Relaxed structures: Hg0.125Zn0.8125Mg0.0625Te/GaSb on GaSb(110)

Each layer is strained to the substrate's lattice, and an alloy is one quasirandom cell.

Bulk Hg0.125Zn0.8125Mg0.0625Te, strained in its (110) plane (2 Hg, 1 Mg, 16 Te and 13 Zn atoms), relaxed in r2SCAN+rVV10:
32
Lattice="8.6394 0 0 0 12.218 0 0 0 8.7793" pbc="T T T"
Hg 0.035 0.016 1.13
Zn 4.288 0.006 1.139
Te 2.163 4.554 1.106
Zn 0.036 6.118 1.131
Zn 4.288 6.119 1.138
Te 2.261 10.559 1.095
Te 6.479 4.664 1.209
Te 6.377 10.652 1.17
Te 4.298 1.538 3.295
Zn 2.172 3.094 3.301
Zn 6.442 3.083 3.312
Te 4.311 7.634 3.307
Te 0.013 7.651 3.293
Zn 2.17 9.152 3.307
Zn 6.474 9.154 3.317
Te 8.637 1.636 3.395
Te 6.472 4.691 5.383
Te 6.484 10.752 5.413
Zn 0.035 12.215 5.444
Zn 4.29 0.002 5.453
Te 2.177 4.579 5.475
Zn 0.039 6.122 5.456
Zn 4.289 6.127 5.458
Te 2.161 10.653 5.474
Te 0.107 1.527 7.569
Te 4.219 1.421 7.687
Zn 2.194 3.097 7.667
Hg 6.448 3.099 7.676
Te 4.254 7.53 7.679
Te 0.065 7.551 7.682
Zn 2.169 9.126 7.653
Mg 6.466 9.145 7.655

A superlattice of the two layers (32 Ga, 4 Hg, 2 Mg, 32 Sb, 32 Te and 26 Zn atoms), relaxed in r2SCAN:
128
Lattice="8.6394 0 0 0 12.218 0 0 0 34.8374" pbc="T T T"
Hg 0.001 0.076 0.982
Te 2.156 4.544 1.144
Te 6.477 4.54 1.121
Zn 4.316 6.101 1.083
Zn 8.637 6.105 1.087
Te 2.24 10.575 1.145
Te 6.398 10.571 1.129
Zn 4.318 12.206 1.096
Te 4.302 1.452 3.311
Zn 2.165 2.995 3.308
Zn 6.448 2.985 3.275
Te 4.312 7.541 3.309
Te 0.006 7.557 3.307
Zn 2.166 9.055 3.302
Zn 6.472 9.053 3.283
Te 8.635 1.533 3.397
Te 6.468 4.611 5.34
Te 6.479 10.668 5.373
Zn 0.033 12.126 5.449
Te 2.174 4.497 5.474
Zn 0.035 6.038 5.468
Zn 4.286 6.047 5.468
Te 2.16 10.564 5.466
Zn 4.287 12.135 5.461
Te 0.096 1.431 7.58
Hg 6.444 3.018 7.636
Zn 2.168 9.041 7.642
Mg 6.472 9.079 7.622
Te 4.213 1.338 7.683
Zn 2.181 3.003 7.657
Te 0.059 7.475 7.681
Te 4.263 7.459 7.678
Te 2.157 4.468 9.868
Zn 0.031 6.03 9.897
Zn 4.285 6.029 9.903
Te 2.254 10.474 9.863
Te 6.374 10.563 9.922
Zn 4.284 12.133 9.905
Hg 0.03 12.156 9.937
Te 6.476 4.574 9.961
Te 4.293 1.454 12.053
Zn 2.166 3.006 12.061
Zn 6.432 3 12.068
Te 4.304 7.531 12.084
Te 0.009 7.556 12.06
Zn 6.466 9.049 12.056
Zn 2.166 9.053 12.062
Te 8.63 1.554 12.208
Te 6.479 10.661 14.138
Te 2.165 4.472 14.246
Te 6.469 4.574 14.163
Zn 0.03 6.008 14.207
Zn 4.287 6.014 14.234
Te 2.158 10.571 14.215
Zn 4.289 12.125 14.203
Zn 0.029 12.122 14.259
Te 0.081 1.391 16.441
Te 4.24 1.386 16.403
Te 0.078 7.513 16.402
Te 4.244 7.525 16.418
Mg 6.484 9.124 16.413
Zn 2.162 3.021 16.477
Zn 2.158 9.164 16.476
Hg 6.476 3.114 16.581
Sb 2.164 4.563 18.592
Sb 2.162 10.681 18.604
Sb 6.486 10.75 18.635
Sb 6.482 4.722 18.747
Ga 0.059 6.134 18.714
Ga 4.267 6.136 18.719
Ga 0.023 12.211 18.72
Ga 4.305 12.21 18.702
Sb 0.015 1.623 20.797
Sb 4.316 1.618 20.79
Ga 6.484 3.135 20.844
Ga 2.167 3.152 20.816
Sb 0.014 7.744 20.81
Sb 4.317 7.744 20.812
Ga 2.167 9.269 20.822
Ga 6.485 9.272 20.805
Ga -0.001 0.089 22.954
Ga 4.328 0.088 22.957
Sb 2.165 4.674 22.973
Sb 6.483 4.663 22.997
Ga 0.001 6.194 22.962
Ga 4.327 6.194 22.96
Sb 2.164 10.788 22.979
Sb 6.484 10.772 22.981
Sb 0.005 1.62 25.109
Sb 4.326 1.613 25.124
Ga 2.168 3.143 25.131
Sb 0.006 7.721 25.126
Sb 4.326 7.721 25.121
Ga 2.167 9.249 25.132
Ga 6.485 9.248 25.14
Ga 6.484 3.141 25.152
Ga 0.004 0.085 27.256
Ga 4.321 0.084 27.286
Sb 2.164 4.667 27.295
Sb 6.482 4.671 27.304
Ga 0.004 6.197 27.291
Ga 4.321 6.198 27.284
Sb 2.161 10.776 27.293
Sb 6.485 10.779 27.295
Sb 0.004 1.605 29.411
Sb 4.323 7.741 29.432
Sb 4.323 1.606 29.452
Ga 2.164 3.133 29.453
Ga 6.484 3.133 29.455
Sb 0.004 7.723 29.454
Ga 2.16 9.257 29.461
Ga 6.488 9.258 29.46
Ga 0.002 0.081 31.565
Ga 4.32 0.097 31.627
Sb 2.171 4.69 31.596
Sb 6.47 4.692 31.592
Ga 0.002 6.21 31.625
Ga 4.32 6.219 31.582
Sb 2.165 10.776 31.634
Sb 6.477 10.777 31.63
Sb 8.638 1.678 33.651
Ga 2.201 3.106 33.704
Ga 6.435 3.106 33.693
Ga 2.175 9.143 33.72
Ga 6.463 9.142 33.712
Sb 4.319 1.545 33.835
Sb 4.319 7.622 33.801
Sb 8.638 7.657 33.829
